Relaxed structures: R-3m PtCoO2(01-12) on Ia-3d Y3Al5O12(110)

6 cells of PtCoO2(01-12) on 1 of Y3Al5O12(110), with [6-2-4-1] along [1-1-1]; the film is strained by +0.3% and −2.7% in the plane and +1.4% along its normal. The learned potential PET-MAD placed the film on the substrate, for up to three pairs of terminations. DFT then relaxed up to 6 Å on each side of the interface, with the rest of the substrate held and the rest of the film rigid, and the same atoms of each slab alone.

The interface (50 Al, 30 Co, 180 O, 30 Pt and 30 Y atoms), relaxed in r2SCAN+rVV10:
320
Lattice="10.3752 0 0 -3.4584 9.7819 0 0 0 46.08" pbc="T T F"
O 2.892 2.296 6.573
O 6.025 1.923 6.672
Y 6.268 4.743 6.927
Al 4.393 2.214 7.339
O -0.396 4.885 7.282
Y 1.126 3.179 7.441
O 2.365 5.058 7.35
O 9.148 1.067 7.568
Al 7.525 1.707 7.661
O 2.607 8.514 7.68
Y 0.945 6.583 7.767
O 4.731 6.338 7.909
O 7.456 6.003 8.02
Al 4.174 7.964 7.975
O 7.617 3.453 8.111
O 4.798 3.785 8.101
O 0.262 8.615 8.645
O 1.243 1.221 8.655
Al -1.569 4.86 8.705
Al 3.474 4.933 8.78
Al 10.16 0.236 8.86
Al 1.756 9.605 8.899
O 5.304 8.722 9.03
O 6.725 1.007 9.122
O 4.188 1.4 9.129
O 2.338 3.563 9.467
O -0.522 6.25 9.53
O 2.372 6.262 9.636
Al 2.487 1.818 9.691
O -0.543 3.616 9.659
O -2.572 8.49 9.723
Y 6.206 6.728 9.765
Al -0.863 7.964 9.795
Y 6.189 3.144 9.926
O 4.669 4.9 10.339
O 7.504 4.935 10.368
O 9.819 0.797 10.574
O 2.14 9.021 10.59
Al 9.49 2.49 10.935
Y 0.882 4.869 10.877
Y 7.756 0.021 11.009
Al 2.604 7.348 10.984
O 2.281 1.379 11.418
O 7.802 2.295 11.406
O 4.287 7.559 11.389
O -0.493 8.421 11.508
Y -2.606 9.163 11.938
Y 4.281 0.581 12.017
O 5.27 2.787 11.986
Al 4.314 4.298 11.954
Al 7.79 5.514 11.99
O 6.797 6.979 12.016
O 0.138 3.12 12.215
O 1.591 6.662 12.215
O 2.621 3.998 12.358
O -0.892 5.784 12.358
O 6.45 0.593 12.879
O 5.654 9.189 12.879
Al 1.729 2.446 13.047
Al 6.917 2.446 13.047
Al 0 7.336 13.047
Al 5.188 7.336 13.047
O 7.383 4.298 13.215
O 4.721 5.483 13.215
O 0.837 0.893 13.736
O 0.892 8.889 13.736
O 3.321 1.771 13.879
O -1.592 8.011 13.879
O 8.508 2.062 14.046
O 3.596 7.72 14.046
Al 9.511 0.611 14.106
Y -0.865 4.28 14.106
Y 2.594 5.502 14.106
Al 2.594 9.171 14.106
O 1.263 3.517 14.567
O 0.467 6.264 14.567
O 6.025 2.625 14.735
O 6.08 7.157 14.735
Y 2.594 0 15.164
Al 4.323 2.446 15.164
Y 6.052 4.891 15.164
Al -2.594 7.336 15.164
O 3.925 4.11 15.594
O 8.18 5.672 15.594
O 9.209 0.083 15.762
O 2.895 9.699 15.762
Y 7.781 1.834 16.223
Al 0.865 3.057 16.223
Al 0.865 6.725 16.223
Y 4.323 7.948 16.223
O -0.837 3.518 16.282
O 2.567 6.264 16.282
O 4.021 1.276 16.45
O -2.292 8.506 16.45
O 1.166 1.358 16.593
O 0.563 8.424 16.593
O 7.054 3.833 17.114
O 5.05 5.949 17.114
Al 0 0 17.282
Al 5.188 0 17.282
Al -1.729 4.891 17.282
Al 3.458 4.891 17.282
O 1.867 3.833 17.45
O -0.138 5.949 17.45
O 6.354 1.358 17.971
O 5.751 8.424 17.971
O 9.209 1.276 18.114
O 2.895 8.506 18.114
Y 2.594 1.834 18.341
Al 6.052 3.057 18.341
O 4.35 3.518 18.282
O 7.754 6.264 18.282
Al 6.052 6.725 18.341
Y -0.865 7.948 18.341
O 4.021 0.083 18.803
O -2.292 9.699 18.803
O -1.263 4.11 18.971
O 2.992 5.672 18.971
Y 7.781 0 19.4
Al -0.865 2.446 19.4
Y 0.865 4.891 19.4
Al 2.594 7.336 19.4
O 0.837 2.625 19.829
O 0.892 7.157 19.829
O 6.45 3.517 19.997
O 5.654 6.264 19.997
Al 4.323 0.611 20.459
O 3.321 2.062 20.518
Y 4.323 4.28 20.459
Y 7.781 5.502 20.459
O -1.592 7.72 20.518
Al -2.594 9.171 20.459
O 8.508 1.771 20.686
O 3.596 8.011 20.686
O 6.025 0.893 20.829
O 6.08 8.889 20.829
O 2.196 4.298 21.35
O -0.467 5.483 21.35
Al 1.729 2.446 21.518
Al 6.917 2.446 21.518
Al 0 7.336 21.518
Al 5.188 7.336 21.518
O 1.263 0.593 21.686
O 0.467 9.189 21.686
O 7.808 3.986 22.205
O 4.297 5.781 22.234
O 5.322 3.113 22.292
O 6.791 6.673 22.351
O 1.608 7.007 22.48
Y 9.517 0.605 22.631
O 0.142 2.783 22.557
Al -0.855 4.246 22.559
Al 2.58 5.525 22.59
Y 2.613 9.135 22.568
O 7.392 1.373 23.019
O 4.696 8.328 23.116
O 2.651 2.284 23.181
O -0.886 7.556 23.22
Y 2.539 0.04 23.546
Al 4.356 2.429 23.589
Al -2.594 7.335 23.648
Y 6.052 4.85 23.681
O 4.657 0.702 23.952
O -0.558 4.865 24.144
O -2.95 9.027 24.078
O 2.218 5.118 24.246
Al 7.773 1.885 24.653
Y 1.073 3.261 24.736
Y 0.793 6.746 24.667
Al 4.309 7.801 24.778
O 9.382 1.225 24.884
O 4.849 3.457 24.876
O 7.444 6.177 24.932
O 2.619 8.367 24.911
O 7.533 3.557 25.092
O 4.587 6.147 25.366
Al 5.031 0.059 25.588
O 6.65 0.998 25.729
O 1.633 1.15 25.686
Al -1.602 4.873 25.749
Al 0.155 0.017 25.801
O 5.437 8.58 25.927
O 0.194 8.688 25.854
O -0.386 3.623 26.331
O -0.551 6.256 26.264
O 2.625 3.558 26.366
Al 3.558 5.073 26.547
O 4.343 1.267 26.758
Y 5.953 2.999 26.761
O -2.505 8.478 26.777
Al 2.725 1.903 26.897
Y 6.308 6.648 26.876
Al -0.954 7.777 26.882
Y 7.857 0.108 27.27
O 7.709 5.062 27.342
O 9.937 0.941 27.599
Al -0.807 2.677 27.645
O 5.047 4.76 27.592
O 2.848 6.276 27.634
O 7.833 2.403 27.772
O -1.323 7.179 28.739
O 3.165 3.83 28.925
O 0.836 5.468 28.943
O 5.525 2.243 28.967
O 6.603 8.669 29.067
O 7.782 0.518 29.352
Co 4.932 3.989 29.421
Co 2.605 5.546 29.365
Pt 7.944 5.566 29.393
Pt 2.126 2.278 29.459
Co 0.377 7.13 29.496
Co -1.977 8.791 29.474
Co 9.62 0.587 29.568
Pt 4.431 0.719 29.585
Co 7.295 2.281 29.574
Pt -0.126 3.949 29.615
Pt 5.517 7.201 29.689
Pt 3.19 8.764 29.718
O 6.798 4.064 30.009
O -0.135 8.916 30.032
O 1.031 0.72 30.051
O 9.124 2.365 30.128
O 4.389 5.656 30.058
O 2.115 7.211 30.08
O 4.686 3.522 31.274
O 2.361 5.116 31.311
O 0.051 6.777 31.319
O -2.205 8.389 31.299
O 9.319 0.238 31.395
O 6.974 1.914 31.387
Co 0.733 0.329 31.89
Pt 3.593 1.989 31.891
Co 8.785 1.964 31.918
Pt 1.302 3.591 31.947
Co 6.47 3.629 31.865
Pt -1.037 5.243 31.885
Co 4.144 5.221 31.858
Co 1.849 6.828 31.884
Pt 7.086 6.842 31.869
Co -0.433 8.494 31.861
Pt 5.882 0.364 31.955
Pt 4.753 8.49 31.985
O 5.953 5.331 32.443
O 2.518 0.429 32.454
O 0.208 2.04 32.473
O 8.261 3.697 32.458
O 3.637 6.936 32.467
O 1.347 8.57 32.46
O 8.473 1.541 33.725
O 6.165 3.174 33.695
O 3.865 4.797 33.706
O 1.555 6.428 33.716
O -0.749 8.06 33.701
O -3.049 9.687 33.71
Co -0.111 1.626 34.271
Pt 5.079 1.626 34.272
Pt 2.773 3.256 34.272
Co 7.959 3.256 34.271
Pt 0.467 4.886 34.272
Co 5.653 4.886 34.271
Pt -1.838 6.517 34.272
Co 3.347 6.517 34.271
Co 1.042 8.147 34.271
Pt 6.231 8.147 34.272
Co -1.264 9.777 34.271
Pt 3.926 9.777 34.272
O 3.984 0.081 34.826
O 1.679 1.711 34.826
O -0.627 3.341 34.826
O 7.443 4.971 34.826
O 5.137 6.602 34.826
O 2.832 8.232 34.826
O -0.42 1.187 36.071
O 7.65 2.818 36.071
O 5.344 4.448 36.071
O 3.038 6.078 36.071
O 0.733 7.709 36.071
O -1.573 9.339 36.071
Co 1.364 1.267 36.648
Pt 6.555 1.269 36.606
Co -0.942 2.897 36.648
Pt 4.249 2.9 36.606
Pt 1.943 4.53 36.606
Co 7.128 4.528 36.648
Pt -0.362 6.16 36.606
Co 4.822 6.158 36.648
Pt -2.668 7.791 36.606
Co 2.517 7.788 36.648
Co 0.211 9.419 36.648
Pt 5.402 9.421 36.606
O 3.154 1.353 37.19
O 0.848 2.984 37.19
O -1.457 4.614 37.19
O 6.612 6.244 37.19
O 4.307 7.875 37.19
O 2.001 9.505 37.19
O 1.061 0.839 38.47
O 9.131 2.47 38.47
O 6.825 4.1 38.47
O 4.52 5.73 38.47
O 2.214 7.361 38.47
O -0.092 8.991 38.47
Pt 8.017 0.897 38.942
Pt 5.711 2.527 38.942
Pt 3.406 4.157 38.942
Pt 1.1 5.787 38.942
Pt -1.206 7.418 38.942
Pt 6.864 9.048 38.942
Co 2.893 0.985 38.991
Co 0.587 2.616 38.991
Co 8.657 4.246 38.991
Co 6.351 5.876 38.991
Co 4.046 7.506 38.991
Co 1.74 9.137 38.991
O 4.645 1.018 39.551
O 2.339 2.648 39.551
O 0.034 4.279 39.551
O 8.103 5.909 39.551
O 5.798 7.539 39.551
O 3.492 9.169 39.551

The strained slab of R-3m PtCoO2(01-12) alone (30 Co, 60 O and 30 Pt atoms), relaxed in r2SCAN+rVV10:
120
Lattice="10.3752 0 0 -3.4584 9.7819 0 0 0 24" pbc="T T F"
O 7.779 0.59 6.698
O 5.474 2.22 6.698
O 3.168 3.85 6.698
O 0.863 5.481 6.698
O -1.443 7.111 6.698
O 6.627 8.741 6.698
Co 9.529 0.618 7.262
Pt 4.404 0.707 7.309
Co 7.223 2.248 7.262
Pt 2.098 2.337 7.309
Co 4.917 3.878 7.262
Pt -0.208 3.967 7.309
Co 2.612 5.509 7.262
Pt 7.862 5.598 7.309
Co 0.306 7.139 7.262
Pt 5.556 7.228 7.309
Co -2 8.769 7.262
Pt 3.251 8.858 7.309
O 0.983 0.76 7.792
O 9.053 2.39 7.792
O 6.747 4.021 7.792
O 4.441 5.651 7.792
O 2.136 7.281 7.792
O -0.17 8.912 7.792
O 9.275 0.26 9.075
O 6.97 1.89 9.075
O 4.664 3.52 9.075
O 2.359 5.151 9.075
O 0.053 6.781 9.075
O -2.252 8.411 9.075
Co 0.694 0.35 9.61
Pt 5.882 0.351 9.643
Pt 3.576 1.981 9.643
Co 8.763 1.98 9.61
Pt 1.271 3.612 9.643
Co 6.457 3.611 9.61
Pt -1.035 5.242 9.643
Co 4.152 5.241 9.61
Co 1.846 6.871 9.61
Pt 7.035 6.872 9.643
Co -0.459 8.502 9.61
Pt 4.729 8.503 9.643
O 2.485 0.438 10.186
O 0.179 2.068 10.186
O 8.249 3.699 10.186
O 5.943 5.329 10.186
O 3.638 6.959 10.186
O 1.332 8.589 10.186
O 8.455 1.544 11.44
O 6.15 3.175 11.44
O 3.844 4.805 11.44
O 1.538 6.435 11.44
O -0.767 8.066 11.44
O -3.073 9.696 11.44
Co 2.175 0 12
Pt 7.365 0 12.001
Co -0.131 1.63 12
Pt 5.059 1.63 12.001
Pt 2.753 3.261 12.001
Co 7.939 3.261 12
Pt 0.448 4.891 12.001
Co 5.633 4.891 12
Pt -1.858 6.521 12.001
Co 3.328 6.521 12
Co 1.022 8.151 12
Pt 6.212 8.152 12.001
O 3.965 0.085 12.555
O 1.659 1.715 12.555
O -0.646 3.346 12.555
O 7.423 4.976 12.555
O 5.118 6.606 12.555
O 2.812 8.237 12.555
O 9.936 1.192 13.8
O 7.63 2.822 13.8
O 5.324 4.452 13.8
O 3.019 6.083 13.8
O 0.713 7.713 13.8
O -1.592 9.344 13.8
Pt 6.535 1.274 14.335
Pt 4.229 2.904 14.335
Pt 1.924 4.535 14.335
Pt -0.382 6.165 14.335
Pt -2.687 7.795 14.335
Pt 5.382 9.425 14.335
Co 1.344 1.272 14.376
Co -0.961 2.902 14.376
Co 7.108 4.532 14.376
Co 4.803 6.163 14.376
Co 2.497 7.793 14.376
Co 0.192 9.423 14.376
O 3.134 1.358 14.919
O 0.829 2.988 14.919
O -1.477 4.619 14.919
O 6.593 6.249 14.919
O 4.287 7.879 14.919
O 1.981 9.509 14.919
O 1.042 0.844 16.199
O 9.111 2.474 16.199
O 6.806 4.104 16.199
O 4.5 5.735 16.199
O 2.194 7.365 16.199
O -0.111 8.995 16.199
Pt 7.997 0.901 16.671
Co 2.873 0.99 16.72
Pt 5.692 2.531 16.671
Co 0.568 2.62 16.72
Pt 3.386 4.162 16.671
Co 8.637 4.25 16.72
Pt 1.08 5.792 16.671
Co 6.332 5.881 16.72
Pt -1.225 7.422 16.671
Co 4.026 7.511 16.72
Co 1.721 9.141 16.72
Pt 6.845 9.053 16.671
O 4.625 1.022 17.28
O 2.32 2.653 17.28
O 0.014 4.283 17.28
O 8.084 5.913 17.28
O 5.778 7.544 17.28
O 3.473 9.174 17.28
